Relaxed structures from a DFT study of SiMe3(NHSiMe3) adsorbed on bare Si0.5Ge0.5(100), with buckled dimers (p(2×2))

They can include metastable forms and reference structures, such as a clean host or a free molecule. Learned potentials proposed many of the starting structures, and made any amorphous part.

A slab (C6Ge28H35NSi30), relaxed in r2SCAN+rVV10 with the first 32 atoms held:
100
Lattice="11.0667 0 0 0 11.0667 0 0 0 34" pbc="T T F"
H 3.598 0.842 5.015
H 9.121 0.841 5.006
H 4.704 1.916 5.021
H 10.257 1.954 5.036
H 0.807 3.582 5.037
H 6.372 3.599 5.017
H 1.93 4.685 5.029
H 7.483 4.721 5.046
H 9.133 6.326 5.044
H 3.584 6.371 5
H 4.724 7.489 5.036
H 10.237 7.505 5.044
H 0.831 9.102 5.049
H 6.342 9.119 5.042
H 1.928 10.234 5.017
H 7.467 10.225 5.018
Ge 2.767 0 5.959
Ge 8.3 0 5.959
Si 0 2.767 5.959
Ge 5.533 2.767 5.959
Ge 2.767 5.533 5.959
Si 8.3 5.533 5.959
Si 0 8.3 5.959
Si 5.533 8.3 5.959
Si 1.383 1.383 7.343
Ge 6.917 1.383 7.343
Si 4.15 4.15 7.343
Ge 9.683 4.15 7.343
Si 1.383 6.917 7.343
Si 6.917 6.917 7.343
Ge 4.15 9.683 7.343
Ge 9.683 9.683 7.343
Si 2.705 2.832 8.678
Si 0.041 5.524 8.705
Ge 5.538 5.518 8.73
Ge 2.769 8.257 8.738
Si 8.245 8.317 8.684
Si 5.539 11.056 8.709
Ge 0.012 0.036 8.768
Ge 8.353 2.725 8.78
Ge 4.092 1.393 9.969
Ge 9.645 6.915 9.98
Si 6.971 4.152 10.054
Si 1.412 9.671 10.053
Si 9.746 1.408 10.234
Si 1.353 4.156 10.155
Ge 4.151 6.886 10.236
Ge 6.884 9.675 10.162
Ge 5.559 2.753 11.359
Si 8.297 5.537 11.373
Ge 0.012 8.287 11.385
Si 2.765 11.049 11.359
Si 0.037 2.799 11.609
Si 5.527 8.284 11.62
Ge 8.36 11.055 11.595
Ge 2.693 5.505 11.682
Si 1.516 1.367 12.843
Si 7.027 6.904 12.847
Si 4.031 9.677 12.84
Ge 9.605 4.252 12.918
Si 9.688 9.556 12.902
Ge 6.986 1.48 12.973
Ge 4.133 3.969 12.987
Ge 1.294 7.058 13.068
Si 4.883 0.619 13.593
Si 6.235 4.848 13.635
Si 0.665 10.404 13.579
Si 10.354 6.196 14.188
Ge 8.614 7.974 14.384
Ge 3.222 2.145 14.469
Ge 7.886 3.249 14.485
Ge 2.341 8.881 14.463
H 2.198 4.827 14.69
H 2.678 6.33 15.502
C 2.404 5.285 15.656
H 7.157 6.326 15.822
H 10.052 4.555 15.865
H 3.266 4.761 16.081
N 10.439 5.493 16.053
H 0.648 2.699 16.534
Si 1.011 5.112 16.848
C 7.442 6.003 16.822
H 7.12 4.97 16.966
H 10.509 8.32 16.953
Si 9.236 6.199 17.288
C 0.844 3.342 17.398
H 6.892 6.634 17.529
C 9.751 7.954 17.649
H 8.888 8.615 17.551
H 1.791 3.003 17.825
H 1.557 7.318 17.801
H 0.057 3.179 18.132
C 1.427 6.314 18.211
H 8.984 4.099 18.575
H 2.41 5.997 18.575
H 10.15 8.048 18.662
C 9.312 5.113 18.817
H 0.761 6.369 19.067
H 10.259 5.051 19.347
H 8.572 5.523 19.512

A slab (C6Ge28H35NSi30), relaxed in r2SCAN+rVV10 with the first 32 atoms held:
100
Lattice="11.0667 0 0 0 11.0667 0 0 0 34" pbc="T T F"
H 3.598 0.842 5.015
H 9.121 0.841 5.006
H 4.704 1.916 5.021
H 10.257 1.954 5.036
H 0.807 3.582 5.037
H 6.372 3.599 5.017
H 1.93 4.685 5.029
H 7.483 4.721 5.046
H 9.133 6.326 5.044
H 3.584 6.371 5
H 4.724 7.489 5.036
H 10.237 7.505 5.044
H 0.831 9.102 5.049
H 6.342 9.119 5.042
H 1.928 10.234 5.017
H 7.467 10.225 5.018
Ge 2.767 0 5.959
Ge 8.3 0 5.959
Si 0 2.767 5.959
Ge 5.533 2.767 5.959
Ge 2.767 5.533 5.959
Si 8.3 5.533 5.959
Si 0 8.3 5.959
Si 5.533 8.3 5.959
Si 1.383 1.383 7.343
Ge 6.917 1.383 7.343
Si 4.15 4.15 7.343
Ge 9.683 4.15 7.343
Si 1.383 6.917 7.343
Si 6.917 6.917 7.343
Ge 4.15 9.683 7.343
Ge 9.683 9.683 7.343
Si 2.704 2.836 8.678
Si 0.04 5.528 8.704
Ge 5.54 5.514 8.731
Ge 2.764 8.254 8.734
Si 8.25 8.321 8.685
Si 5.542 11.063 8.707
Ge 0.011 0.032 8.77
Ge 8.352 2.716 8.782
Ge 4.111 1.416 9.966
Ge 9.663 6.933 9.985
Si 6.983 4.155 10.055
Si 1.415 9.67 10.053
Si 9.742 1.397 10.242
Si 1.335 4.149 10.155
Ge 4.143 6.881 10.228
Ge 6.891 9.685 10.159
Si 2.784 11.054 11.324
Ge 5.568 2.773 11.386
Si 8.313 5.548 11.358
Ge 0.03 8.296 11.422
Si 0.022 2.79 11.618
Si 5.523 8.292 11.587
Ge 8.364 11.048 11.624
Ge 2.675 5.499 11.674
Si 1.504 1.309 12.805
Si 6.978 6.867 12.792
Si 4.048 9.69 12.802
Ge 9.586 4.267 12.935
Ge 7.001 1.498 13.009
Ge 4.059 3.957 13.005
Si 9.643 9.506 12.955
Ge 1.327 7.05 13.098
Si 4.897 0.627 13.578
Si 6.151 4.844 13.604
Si 0.653 10.344 13.577
Si 10.384 6.198 14.198
Ge 3.196 2.102 14.448
Ge 8.533 7.878 14.388
Ge 7.826 3.331 14.501
Ge 2.406 8.877 14.457
H 0.188 2.899 14.609
H 2.494 5.264 15.165
C 0.14 2.839 15.694
H 10.405 9.015 15.81
H 0.768 2.004 16.011
H 10.171 2.613 15.97
N 10.502 5.661 16.138
C 2.32 5.139 16.235
H 9.611 5.143 16.156
Si 0.676 4.364 16.594
H 3.129 4.52 16.629
H 2.388 6.131 16.692
C 10.724 8.701 16.801
H 0.747 8.787 16.853
H 7.725 6.869 16.996
Si 10.192 7.021 17.378
H 10.304 9.415 17.518
C 8.403 6.801 17.847
H 8.26 5.832 18.334
H 0.929 2.806 18.407
C 0.551 3.832 18.385
H 8.116 7.574 18.564
H 10.587 3.795 18.746
H 1.195 6.72 18.791
C 0.121 6.83 18.951
H 1.143 4.417 19.084
H 11.046 7.784 19.471
H 10.846 6.042 19.616

A slab (C6Ge28H35NSi30), relaxed in r2SCAN+rVV10 with the first 32 atoms held:
100
Lattice="11.0667 0 0 0 11.0667 0 0 0 34" pbc="T T F"
H 3.598 0.842 5.015
H 9.121 0.841 5.006
H 4.704 1.916 5.021
H 10.257 1.954 5.036
H 0.807 3.582 5.037
H 6.372 3.599 5.017
H 1.93 4.685 5.029
H 7.483 4.721 5.046
H 9.133 6.326 5.044
H 3.584 6.371 5
H 4.724 7.489 5.036
H 10.237 7.505 5.044
H 0.831 9.102 5.049
H 6.342 9.119 5.042
H 1.928 10.234 5.017
H 7.467 10.225 5.018
Ge 2.767 0 5.959
Ge 8.3 0 5.959
Si 0 2.767 5.959
Ge 5.533 2.767 5.959
Ge 2.767 5.533 5.959
Si 8.3 5.533 5.959
Si 0 8.3 5.959
Si 5.533 8.3 5.959
Si 1.383 1.383 7.343
Ge 6.917 1.383 7.343
Si 4.15 4.15 7.343
Ge 9.683 4.15 7.343
Si 1.383 6.917 7.343
Si 6.917 6.917 7.343
Ge 4.15 9.683 7.343
Ge 9.683 9.683 7.343
Si 2.713 2.825 8.67
Si 0.048 5.526 8.709
Ge 5.544 5.521 8.724
Ge 2.776 8.251 8.747
Si 8.237 8.317 8.68
Si 5.535 11.056 8.72
Ge 0.008 0.037 8.755
Ge 8.348 2.725 8.784
Ge 4.101 1.412 9.984
Ge 9.626 6.904 9.97
Si 1.422 9.693 10.039
Si 6.954 4.146 10.056
Si 1.381 4.158 10.145
Si 9.737 1.387 10.225
Ge 4.181 6.888 10.246
Ge 6.874 9.655 10.171
Ge 11.03 8.343 11.343
Ge 5.513 2.809 11.386
Si 8.261 5.551 11.372
Si 2.767 11.061 11.364
Si 0.054 2.783 11.554
Ge 8.325 11.049 11.593
Ge 2.764 5.474 11.681
Si 5.543 8.27 11.677
Si 1.513 1.393 12.834
Ge 6.923 1.476 12.927
Ge 9.601 4.166 12.855
Si 7.03 6.836 12.912
Si 9.639 9.556 12.93
Si 4.021 9.691 12.86
Ge 1.376 7.091 12.952
Ge 4.224 4.003 13.084
Si 4.835 0.649 13.618
Si 10.342 6.277 13.645
Si 0.618 10.448 13.556
Si 6.232 4.947 14.164
Ge 7.954 3.137 14.436
Ge 8.682 7.882 14.431
Ge 2.275 8.918 14.429
Ge 3.175 2.188 14.499
H 3.288 6.238 14.656
H 2.845 4.75 15.514
C 3.096 5.806 15.636
H 9.428 4.801 15.836
H 6.516 6.6 15.835
N 6.135 5.662 16.031
H 2.224 6.322 16.049
H 4.838 8.446 16.451
C 9.132 5.164 16.82
Si 4.49 6.038 16.817
H 9.453 6.202 16.924
H 6.067 2.852 16.994
Si 7.336 4.984 17.28
C 4.635 7.822 17.326
H 7.689 2.574 17.596
H 9.677 4.562 17.556
C 6.825 3.235 17.68
H 3.68 8.165 17.733
H 3.97 3.849 17.822
H 5.411 8.007 18.068
C 4.088 4.863 18.209
H 7.585 7.115 18.512
H 3.1 5.178 18.563
H 6.427 3.162 18.695
C 7.255 6.108 18.781
H 4.752 4.836 19.067
H 6.307 6.185 19.306
H 7.993 5.715 19.489

A slab (C6Ge28H35NSi30), relaxed in r2SCAN+rVV10 with the first 32 atoms held:
100
Lattice="11.0667 0 0 0 11.0667 0 0 0 34" pbc="T T F"
H 3.598 0.842 5.015
H 9.121 0.841 5.006
H 4.704 1.916 5.021
H 10.257 1.954 5.036
H 0.807 3.582 5.037
H 6.372 3.599 5.017
H 1.93 4.685 5.029
H 7.483 4.721 5.046
H 9.133 6.326 5.044
H 3.584 6.371 5
H 4.724 7.489 5.036
H 10.237 7.505 5.044
H 0.831 9.102 5.049
H 6.342 9.119 5.042
H 1.928 10.234 5.017
H 7.467 10.225 5.018
Ge 2.767 0 5.959
Ge 8.3 0 5.959
Si 0 2.767 5.959
Ge 5.533 2.767 5.959
Ge 2.767 5.533 5.959
Si 8.3 5.533 5.959
Si 0 8.3 5.959
Si 5.533 8.3 5.959
Si 1.383 1.383 7.343
Ge 6.917 1.383 7.343
Si 4.15 4.15 7.343
Ge 9.683 4.15 7.343
Si 1.383 6.917 7.343
Si 6.917 6.917 7.343
Ge 4.15 9.683 7.343
Ge 9.683 9.683 7.343
Si 2.704 2.835 8.678
Si 0.04 5.527 8.705
Ge 5.539 5.515 8.73
Ge 2.765 8.254 8.734
Si 8.25 8.32 8.685
Si 5.543 11.062 8.707
Ge 0.011 0.031 8.77
Ge 8.352 2.718 8.782
Ge 4.11 1.413 9.966
Ge 9.661 6.931 9.986
Si 6.98 4.155 10.053
Si 1.416 9.668 10.053
Si 9.743 1.398 10.239
Si 1.336 4.15 10.155
Ge 4.143 6.882 10.229
Ge 6.891 9.685 10.159
Si 2.784 11.053 11.326
Ge 5.567 2.772 11.383
Si 8.309 5.547 11.358
Ge 0.03 8.293 11.42
Si 0.024 2.789 11.615
Si 5.523 8.293 11.59
Ge 8.365 11.05 11.621
Ge 2.675 5.501 11.675
Si 1.51 1.315 12.807
Si 6.981 6.873 12.797
Si 4.045 9.688 12.806
Ge 9.583 4.26 12.928
Si 9.654 9.515 12.948
Ge 6.998 1.497 13.005
Ge 4.067 3.962 13.002
Ge 1.323 7.048 13.101
Si 4.895 0.626 13.579
Si 6.158 4.85 13.608
Si 0.66 10.351 13.58
Si 10.377 6.185 14.194
Ge 3.203 2.111 14.447
Ge 8.544 7.891 14.38
Ge 7.828 3.326 14.499
Ge 2.402 8.875 14.462
H 0.181 2.875 14.616
H 2.484 5.301 15.151
C 0.149 2.82 15.702
H 10.492 8.947 15.801
H 0.784 1.988 16.013
H 10.184 2.591 15.991
H 9.603 5.061 16.116
N 10.473 5.616 16.127
C 2.309 5.163 16.219
Si 0.683 4.356 16.586
H 3.129 4.559 16.612
H 2.355 6.153 16.687
H 7.662 6.543 16.772
C 10.719 8.622 16.814
H 0.739 8.653 16.942
Si 10.07 6.966 17.345
H 10.287 9.361 17.496
C 8.244 6.765 17.667
H 7.836 7.685 18.093
H 1.107 2.85 18.398
C 0.616 3.828 18.379
H 8.087 5.962 18.394
H 10.662 3.675 18.739
H 0.932 6.737 18.95
C 10.909 6.753 19.003
H 1.141 4.474 19.076
H 10.569 5.904 19.591
H 10.635 7.661 19.552

A slab (C6Ge28H35NSi30), relaxed in r2SCAN+rVV10 with the first 32 atoms held:
100
Lattice="11.0667 0 0 0 11.0667 0 0 0 34" pbc="T T F"
H 3.598 0.842 5.015
H 9.121 0.841 5.006
H 4.704 1.916 5.021
H 10.257 1.954 5.036
H 0.807 3.582 5.037
H 6.372 3.599 5.017
H 1.93 4.685 5.029
H 7.483 4.721 5.046
H 9.133 6.326 5.044
H 3.584 6.371 5
H 4.724 7.489 5.036
H 10.237 7.505 5.044
H 0.831 9.102 5.049
H 6.342 9.119 5.042
H 1.928 10.234 5.017
H 7.467 10.225 5.018
Ge 2.767 0 5.959
Ge 8.3 0 5.959
Si 0 2.767 5.959
Ge 5.533 2.767 5.959
Ge 2.767 5.533 5.959
Si 8.3 5.533 5.959
Si 0 8.3 5.959
Si 5.533 8.3 5.959
Si 1.383 1.383 7.343
Ge 6.917 1.383 7.343
Si 4.15 4.15 7.343
Ge 9.683 4.15 7.343
Si 1.383 6.917 7.343
Si 6.917 6.917 7.343
Ge 4.15 9.683 7.343
Ge 9.683 9.683 7.343
Si 2.711 2.826 8.675
Si 0.041 5.519 8.697
Ge 5.543 5.518 8.724
Ge 2.772 8.256 8.741
Si 8.242 8.325 8.687
Si 5.539 11.062 8.718
Ge 0.007 0.033 8.763
Ge 8.348 2.72 8.789
Ge 4.089 1.396 9.987
Ge 9.641 6.904 9.965
Si 1.41 9.675 10.046
Si 1.353 4.148 10.137
Si 6.946 4.137 10.06
Si 9.733 1.383 10.239
Ge 4.187 6.905 10.231
Ge 6.89 9.689 10.176
Ge 5.531 2.769 11.409
Si 8.269 5.544 11.353
Ge 11.042 8.308 11.363
Si 2.754 11.049 11.361
Si 0.044 2.768 11.578
Ge 2.723 5.505 11.623
Si 5.538 8.318 11.647
Ge 8.351 11.052 11.651
Si 1.502 1.341 12.833
Ge 9.609 4.21 12.855
Si 7.042 6.916 12.864
Si 9.687 9.507 12.934
Si 4.043 9.734 12.863
Ge 6.981 1.517 13.033
Ge 4.077 4.012 13.038
Ge 1.442 7.107 12.994
Si 4.85 0.7 13.646
Si 6.193 4.881 13.644
Si 10.405 6.298 13.678
Si 0.615 10.436 13.737
Ge 3.126 2.207 14.506
Ge 7.893 3.342 14.503
Ge 8.691 7.858 14.481
Ge 2.392 8.871 14.523
H 10.262 0.778 15.208
H 0.608 4.224 15.592
C 10.794 0.319 16.048
H 10.711 10.294 16.044
H 0.767 0.652 16.094
H 10.33 5.273 16.109
C 0.239 4.86 16.401
H 0.936 5.691 16.539
H 7.627 0.801 16.562
H 9.038 3.022 17.2
H 8.073 10.316 17.274
C 8.108 0.331 17.425
Si 9.863 0.928 17.604
N 9.858 2.646 17.673
H 1.951 2.344 17.752
Si 11.055 3.865 17.975
H 7.514 0.571 18.31
C 1.594 3.067 18.489
H 2.366 3.836 18.582
H 9.507 5.496 19.01
H 10.572 10.139 19.048
C 10.713 0.156 19.07
H 0.721 0.347 19.074
C 10.457 5.038 19.298
H 1.51 2.567 19.456
H 0.107 5.846 19.468
H 10.298 0.529 20.009
H 10.3 4.52 20.246

The free adsorbate (C6H19NSi2), relaxed in r2SCAN+rVV10:
28
C6H19NSi2
Si 1.419 -0.581 -0.412
C 1.433 -2.326 0.263
H 1.049 -3.035 -0.475
H 2.443 -2.642 0.534
H 0.808 -2.411 1.155
C 2.487 -0.514 -1.945
H 2.089 -1.16 -2.733
H 3.504 -0.851 -1.733
H 2.547 0.501 -2.344
C 2.098 0.568 0.898
H 1.479 0.576 1.799
H 2.163 1.594 0.531
H 3.1 0.255 1.2
C -1.208 2.35 0.546
Si -1.482 0.554 0.097
C -3.04 0.405 -0.925
C -1.657 -0.428 1.68
N -0.176 -0.073 -0.854
H -0.302 2.477 1.142
H -2.044 2.747 1.127
H -1.102 2.966 -0.35
H -2.955 0.961 -1.862
H -3.257 -0.637 -1.171
H -3.903 0.806 -0.388
H -2.471 -0.033 2.292
H -0.75 -0.39 2.287
H -1.872 -1.479 1.472
H -0.399 -0.198 -1.832
